Relaxed structures: Im-3m Na(100) on Fm-3m CdO(100)

5 cells of Na(100) on 8 of CdO(100), with [012] along [001]; the film is strained by +0.6% and +0.6% in the plane and −0.2% along its normal. The learned potential PET-MAD placed the film on the substrate, for up to three pairs of terminations. DFT then relaxed up to 6 Å on each side of the interface, with the rest of the substrate held and the rest of the film rigid, and the same atoms of each slab alone.

The interface (Cd80Na30O80), relaxed in r2SCAN+rVV10:
190
Lattice="6.6548 6.6548 0 -6.6548 6.6548 0 0 0 48" pbc="T T F"
Cd -1.663 1.662 7.066
O 0 3.326 7.058
O 3.327 3.326 7.058
Cd -4.99 4.989 7.066
Cd -1.663 4.989 7.066
Cd 1.665 4.989 7.066
O -3.328 6.654 7.058
O 0 6.654 7.058
O 3.327 6.654 7.058
O 6.654 6.654 7.058
Cd -4.99 8.317 7.066
Cd -1.663 8.317 7.066
Cd 1.665 8.317 7.066
O 0 9.981 7.058
O 3.327 9.981 7.058
Cd -1.663 11.644 7.066
O 1.66 1.662 9.402
Cd -0.003 3.325 9.389
Cd 3.325 3.325 9.389
O -1.668 4.989 9.402
O 1.66 4.989 9.402
O 4.987 4.989 9.402
Cd -3.33 6.653 9.389
Cd -0.003 6.653 9.389
Cd 3.325 6.652 9.389
Cd 6.652 6.652 9.389
O -1.668 8.317 9.402
O 1.66 8.317 9.402
O 4.987 8.317 9.402
Cd -0.003 9.98 9.389
Cd 3.325 9.98 9.389
O 1.66 11.644 9.402
O 0 0 11.73
Cd -1.664 1.664 11.73
Cd 1.664 1.664 11.73
O -3.327 3.327 11.73
O 0 3.327 11.73
O 3.327 3.327 11.73
Cd -4.991 4.991 11.73
Cd -1.664 4.991 11.73
Cd 1.664 4.991 11.73
Cd 4.991 4.991 11.73
O -3.327 6.655 11.73
O 0 6.655 11.73
O 3.327 6.655 11.73
Cd -1.664 8.319 11.73
Cd 1.664 8.319 11.73
O 0 9.982 11.73
Cd 0 0 14.083
O -1.664 1.664 14.083
O 1.664 1.664 14.083
Cd -3.327 3.327 14.083
Cd 0 3.327 14.083
Cd 3.327 3.327 14.083
O -4.991 4.991 14.083
O -1.664 4.991 14.083
O 1.664 4.991 14.083
O 4.991 4.991 14.083
Cd -3.327 6.655 14.083
Cd 0 6.655 14.083
Cd 3.327 6.655 14.083
O -1.664 8.319 14.083
O 1.664 8.319 14.083
Cd 0 9.982 14.083
O 0 0 16.436
Cd -1.664 1.664 16.436
Cd 1.664 1.664 16.436
O -3.327 3.327 16.436
O 0 3.327 16.436
O 3.327 3.327 16.436
Cd -4.991 4.991 16.436
Cd -1.664 4.991 16.436
Cd 1.664 4.991 16.436
Cd 4.991 4.991 16.436
O -3.327 6.655 16.436
O 0 6.655 16.436
O 3.327 6.655 16.436
Cd -1.664 8.319 16.436
Cd 1.664 8.319 16.436
O 0 9.982 16.436
Cd 0 0 18.788
O -1.664 1.664 18.788
O 1.664 1.664 18.788
Cd -3.327 3.327 18.788
Cd 0 3.327 18.788
Cd 3.327 3.327 18.788
O -4.991 4.991 18.788
O -1.664 4.991 18.788
O 1.664 4.991 18.788
O 4.991 4.991 18.788
Cd -3.327 6.655 18.788
Cd 0 6.655 18.788
Cd 3.327 6.655 18.788
O -1.664 8.319 18.788
O 1.664 8.319 18.788
Cd 0 9.982 18.788
O 0 0 21.141
Cd -1.664 1.664 21.141
Cd 1.664 1.664 21.141
O -3.327 3.327 21.141
O 0 3.327 21.141
O 3.327 3.327 21.141
Cd -4.991 4.991 21.141
Cd -1.664 4.991 21.141
Cd 1.664 4.991 21.141
Cd 4.991 4.991 21.141
O -3.327 6.655 21.141
O 0 6.655 21.141
O 3.327 6.655 21.141
Cd -1.664 8.319 21.141
Cd 1.664 8.319 21.141
O 0 9.982 21.141
Cd 0 0 23.494
O -1.664 1.664 23.494
O 1.664 1.664 23.494
Cd -3.327 3.327 23.494
Cd 0 3.327 23.494
Cd 3.327 3.327 23.494
O -4.991 4.991 23.494
O -1.664 4.991 23.494
O 1.664 4.991 23.494
O 4.991 4.991 23.494
Cd -3.327 6.655 23.494
Cd 0 6.655 23.494
Cd 3.327 6.655 23.494
O -1.664 8.319 23.494
O 1.664 8.319 23.494
Cd 0 9.982 23.494
Cd -1.674 1.673 25.818
Cd -4.986 4.997 25.822
Cd -1.662 4.981 25.827
Cd 1.663 4.975 25.815
Cd 4.983 4.995 25.803
Cd -4.989 8.312 25.807
Cd -1.649 8.312 25.803
Cd 1.658 8.332 25.823
O -3.327 9.98 25.843
O -3.331 3.331 25.905
O -0.015 3.329 25.883
O -3.312 6.632 25.87
O 0.015 6.639 25.867
O 3.307 6.673 25.859
O 6.645 6.658 25.851
O 0.017 9.992 25.866
Cd 0.005 6.645 28.122
Cd 3.304 6.642 28.109
Cd -3.297 6.69 28.141
Cd 6.633 6.666 28.106
Cd -3.282 9.92 28.106
Cd -0.049 10.035 28.137
Cd -3.347 3.346 28.184
Cd 0.028 3.282 28.159
O 4.953 5.008 28.204
O -4.977 8.298 28.195
O -1.62 8.31 28.219
O -5.007 5.02 28.325
O -1.652 4.982 28.325
O 1.671 4.959 28.297
O 1.648 8.332 28.314
O 4.974 8.314 28.306
Na 2.209 4.704 30.453
Na -5.038 5.573 30.508
Na 4.802 7.976 30.517
Na 1.121 8.441 30.494
Na -1.396 5.02 30.556
Na -2.439 8.101 31.932
Na -1.185 11.56 32.439
Na 0.553 2.44 32.687
Na 3.036 10.121 32.959
Na 1.767 6.436 33.183
Na -1.061 5.137 34.615
Na -4.923 6.341 34.561
Na 0.17 9.084 34.691
Na 3.079 3.62 34.788
Na 4.585 7.621 34.75
Na 0.37 2.364 36.77
Na -3.623 3.695 36.77
Na 1.701 6.357 36.77
Na -2.292 7.687 36.77
Na -0.961 11.68 36.77
Na 3.034 3.696 38.822
Na -0.958 5.027 38.822
Na -4.951 6.358 38.822
Na 4.365 7.689 38.822
Na 0.372 9.02 38.822
Na 0.379 2.367 40.961
Na -3.613 3.698 40.961
Na 1.71 6.36 40.961
Na -2.283 7.691 40.961
Na -0.951 11.683 40.961

The strained slab of Im-3m Na(100) alone (Na30), relaxed in r2SCAN+rVV10:
30
Lattice="6.6548 6.6548 0 -6.6548 6.6548 0 0 0 24" pbc="T T F"
Na 3.042 3.691 6.8
Na -0.95 5.021 6.791
Na -4.946 6.362 6.781
Na 4.37 7.675 6.798
Na 0.38 9.032 6.775
Na 0.365 2.361 8.928
Na -3.621 3.704 8.925
Na 1.698 6.363 8.926
Na -2.279 7.68 8.922
Na -0.957 11.693 8.928
Na 3.035 3.689 10.957
Na -0.96 5.023 10.97
Na -4.954 6.362 10.971
Na 4.355 7.69 10.973
Na 0.368 9.02 10.969
Na 0.366 2.363 13.034
Na -3.627 3.694 13.034
Na 1.696 6.356 13.034
Na -2.296 7.686 13.034
Na -0.965 11.679 13.034
Na 3.03 3.695 15.086
Na -0.963 5.026 15.086
Na -4.956 6.357 15.086
Na 4.361 7.688 15.086
Na 0.368 9.019 15.086
Na 0.375 2.366 17.225
Na -3.618 3.697 17.225
Na 1.706 6.359 17.225
Na -2.287 7.689 17.225
Na -0.956 11.682 17.225
